Relaxed structures from a DFT study of the aqueous cleavage of the Si-N bond of Si(NH2)3-NHSi(CH3)3 (a cluster model of SiCN) by water; 3 further explicit waters

They can include metastable forms and fragments. Learned potentials proposed many of the starting structures.

The reactants' complex (3 C, 24 H, 4 N, 4 O and 2 Si atoms, singlet), relaxed in B3LYP-D4 in a continuum of water:
37
pbc="F F F"
C 1.667 1.404 2.293
Si 0.014 0.553 2.518
C -0.231 0.086 4.312
C -1.344 1.711 1.95
N -0.047 -0.935 1.595
Si -0.109 -1.234 -0.092
N -1.534 -0.738 -0.958
N 0.011 -2.928 -0.448
N 1.167 -0.289 -0.791
O 0.593 2.365 -1.446
O 0.683 -2.985 -3.262
O 0.179 1.744 -4.089
O -0.998 -0.78 -3.743
H 2.498 0.735 2.57
H 1.725 2.303 2.929
H 1.816 1.722 1.25
H -1.2 -0.417 4.463
H 0.565 -0.594 4.657
H -0.211 0.983 4.952
H -2.338 1.265 2.12
H -1.254 1.928 0.873
H -1.301 2.671 2.491
H -0.265 -1.756 2.162
H -1.806 0.236 -0.819
H -2.366 -1.315 -0.817
H 0.717 -3.456 0.067
H -0.859 -3.464 -0.438
H 1.38 -0.488 -1.769
H 2.041 -0.263 -0.266
H 0.752 1.441 -1.103
H -0.212 2.665 -0.999
H 0.498 -3.033 -2.292
H 0.153 -2.207 -3.548
H 0.334 2.019 -3.15
H 1.061 1.725 -4.491
H -0.557 0.084 -3.911
H -1.221 -0.757 -2.774

The products' complex (3 C, 24 H, 4 N, 4 O and 2 Si atoms, singlet), relaxed in B3LYP-D4 in a continuum of water:
37
pbc="F F F"
C -1.635 -0.037 1.387
Si -0.18 0.037 2.558
C -0.396 1.385 3.836
C 0.01 -1.621 3.414
N 1.228 0.459 1.603
Si 0.588 -0.397 -2.299
N 1.079 -1.032 -3.833
N -1.124 -1.464 -2.472
N 2.385 0.443 -2.099
O -2.75 1.377 -1.951
O 1.016 -1.308 -0.937
O -0.195 0.985 -2.087
O 0.626 2.616 -0.151
H -1.474 -0.797 0.606
H -1.796 0.933 0.89
H -2.557 -0.302 1.931
H 0.496 1.463 4.48
H -1.263 1.177 4.485
H -0.555 2.365 3.356
H 0.166 -2.427 2.678
H 0.875 -1.617 4.099
H -0.888 -1.869 4.004
H -1.682 -1.13 -3.263
H 0.421 -1.455 -4.481
H 1.886 -0.669 -4.332
H -1.716 -1.349 -1.644
H -0.991 -2.472 -2.607
H 2.444 0.93 -1.201
H 2.558 1.148 -2.821
H -3.004 1.113 -1.055
H -1.749 1.194 -1.997
H 2.098 0.587 2.122
H 0.333 -1.867 -0.544
H 3.165 -0.221 -2.131
H 1.408 -0.164 0.81
H 0.312 2.033 -0.905
H 0.86 1.952 0.547

An intermediate (3 C, 24 H, 4 N, 4 O and 2 Si atoms, singlet), relaxed in B3LYP-D4 in a continuum of water:
37
pbc="F F F"
C -0.187 2.959 0.317
Si -1.324 1.75 -0.556
C -1.037 1.855 -2.407
C -3.107 2.214 -0.206
N -1.13 0.123 0.048
Si 0.32 -0.781 0.381
N 0.492 -2.339 -0.422
N 1.386 -0.36 1.718
N -0.792 -1.849 1.818
O 3.949 -0.91 -0.717
O -1.66 -1.993 -2.222
O 1.35 0.062 -0.754
O 3.427 -2.245 1.756
H -0.363 3.987 -0.042
H 0.872 2.715 0.14
H -0.363 2.944 1.405
H -1.699 1.155 -2.944
H 0.002 1.622 -2.687
H -1.259 2.874 -2.768
H -3.322 2.186 0.876
H -3.325 3.232 -0.568
H -3.803 1.521 -0.708
H 0.988 -0.301 2.653
H -1.977 -0.202 0.51
H 1.328 -2.443 -0.995
H 3.039 -0.53 -0.772
H 1.944 0.478 1.557
H -0.222 -2.54 2.315
H -1.195 -1.236 2.533
H -1.574 -2.362 1.402
H 3.923 -1.427 0.115
H 0.34 -3.204 0.092
H 4.032 -2.004 2.474
H -0.885 -2.242 -1.649
H -1.899 -1.131 -1.839
H 1.057 0.002 -1.673
H 2.674 -1.583 1.817

An intermediate (3 C, 24 H, 4 N, 4 O and 2 Si atoms, singlet), relaxed in B3LYP-D4 in a continuum of water:
37
pbc="F F F"
C 1.827 -0.572 2.65
Si 0.621 -1.321 1.442
C -0.582 -2.426 2.341
C 1.521 -2.227 0.094
N -0.357 0.071 0.765
Si -1.181 0.1 -1.04
N -1.794 1.716 -0.753
N -2.069 0.148 -2.848
N -2.044 -1.351 -0.708
O 1.33 2.538 1.126
O 0.268 0.011 -1.821
O 2.083 1.706 -1.182
O 0.191 3.405 -2.045
H 2.574 0.054 2.137
H 1.313 0.047 3.403
H 2.365 -1.376 3.179
H -0.013 -3.17 2.924
H -1.248 -2.98 1.662
H -1.203 -1.85 3.046
H 0.83 -2.655 -0.646
H 2.233 -1.571 -0.429
H 2.09 -3.052 0.555
H -3.093 0.193 -2.829
H -1.832 2.067 0.201
H -0.54 2.897 -1.62
H -1.744 0.957 -3.385
H -1.819 -0.678 -3.399
H -2.776 -1.706 -1.316
H 0.226 0.926 0.837
H -2.139 -1.734 0.226
H 1.746 2.23 0.245
H -2.647 2 -1.233
H 1.035 0.633 -1.548
H 1.952 2.264 1.814
H -1.112 0.248 1.44
H 0.989 2.854 -1.81
H 2.998 1.604 -1.478

An intermediate (3 C, 24 H, 4 N, 4 O and 2 Si atoms, singlet), relaxed in B3LYP-D4 in a continuum of water:
37
pbc="F F F"
C 1.667 -0.286 3.246
Si 0.81 -0.861 1.692
C -0.196 -2.394 2.031
C 2.026 -1.124 0.314
N -0.365 0.467 1.269
Si -1.15 0.845 -0.568
N -2.165 2.057 0.148
N -2.052 1.213 -2.354
N -1.712 -0.819 -0.713
O 1.875 2.554 0.388
O 0.284 1.252 -1.177
O 1.3 0.222 -3.29
O -0.161 -2.101 -2.719
H 2.211 0.657 3.072
H 0.943 -0.12 4.061
H 2.394 -1.042 3.584
H 0.447 -3.14 2.527
H -0.588 -2.857 1.112
H -1.042 -2.18 2.704
H 1.528 -1.453 -0.608
H 2.597 -0.209 0.097
H 2.738 -1.908 0.622
H -3.068 1.08 -2.384
H -2.273 2.174 1.15
H -0.682 -1.705 -1.972
H -1.868 2.176 -2.647
H -1.653 0.613 -3.081
H -2.598 -0.949 -1.2
H 0.109 1.354 1.476
H -1.756 -1.374 0.138
H 1.647 3.489 0.289
H -2.938 2.487 -0.352
H 0.906 0.647 -2.441
H 1.256 2.061 -0.255
H -1.133 0.418 1.95
H 0.417 -1.357 -3.002
H 2.245 0.115 -3.106
